Relaxed crystal structures

Mo3Se3Cl (R-3), relaxed in r2SCAN+rVV10:
{"group": "R-3", "cell": {"a": 9.681, "c": 11.055}, "sites": [["Mo", "18f", 0.0186, 0.167, 0.401], ["Se", "18f", 0.3274, 0.2854, 0.4108], ["Cl", "6c", 0, 0, 0.2224]]}

Zr3N3SeCl (R-3m), relaxed in r2SCAN+rVV10:
{"group": "R-3m", "cell": {"a": 3.631, "c": 67.273}, "sites": [["Zr", "6c", 0, 0, 0.6861], ["Zr", "6c", 0, 0, 0.7458], ["Zr", "6c", 0, 0, 0.4512], ["N", "6c", 0, 0, 0.3463], ["N", "6c", 0, 0, 0.4189], ["N", "6c", 0, 0, 0.7779], ["Se", "6c", 0, 0, 0.0493], ["Cl", "6c", 0, 0, 0.1445]]}

Hf3N3SeCl (R-3m), relaxed in r2SCAN+rVV10:
{"group": "R-3m", "cell": {"a": 3.593, "c": 67.034}, "sites": [["Hf", "6c", 0, 0, 0.686], ["Hf", "6c", 0, 0, 0.7456], ["Hf", "6c", 0, 0, 0.4509], ["N", "6c", 0, 0, 0.3463], ["N", "6c", 0, 0, 0.4187], ["N", "6c", 0, 0, 0.7777], ["Se", "6c", 0, 0, 0.0491], ["Cl", "6c", 0, 0, 0.1443]]}

Ta3C3SeCl (R-3m), relaxed in r2SCAN+rVV10:
{"group": "R-3m", "cell": {"a": 3.58, "c": 65.783}, "sites": [["Ta", "6c", 0, 0, 0.6853], ["Ta", "6c", 0, 0, 0.7459], ["Ta", "6c", 0, 0, 0.4498], ["C", "6c", 0, 0, 0.347], ["C", "6c", 0, 0, 0.4176], ["C", "6c", 0, 0, 0.7779], ["Se", "6c", 0, 0, 0.0489], ["Cl", "6c", 0, 0, 0.144]]}

Hf3N3SeCl (R3m), relaxed in r2SCAN+rVV10:
{"group": "R3m", "cell": {"a": 3.591, "c": 67.179}, "sites": [["Hf", "3a", 0, 0, 0.686], ["Hf", "3a", 0, 0, 0.7454], ["Hf", "3a", 0, 0, 0.4507], ["Hf", "3a", 0, 0, 0.314], ["Hf", "3a", 0, 0, 0.5874], ["Hf", "3a", 0, 0, 0.2155], ["N", "3a", 0, 0, 0.3463], ["N", "3a", 0, 0, 0.4185], ["N", "3a", 0, 0, 0.7775], ["N", "3a", 0, 0, 0.6538], ["N", "3a", 0, 0, 0.2476], ["N", "3a", 0, 0, 0.5553], ["Se", "3a", 0, 0, 0.049], ["Se", "3a", 0, 0, 0.9507], ["Cl", "3a", 0, 0, 0.144], ["Cl", "3a", 0, 0, 0.8555]]}
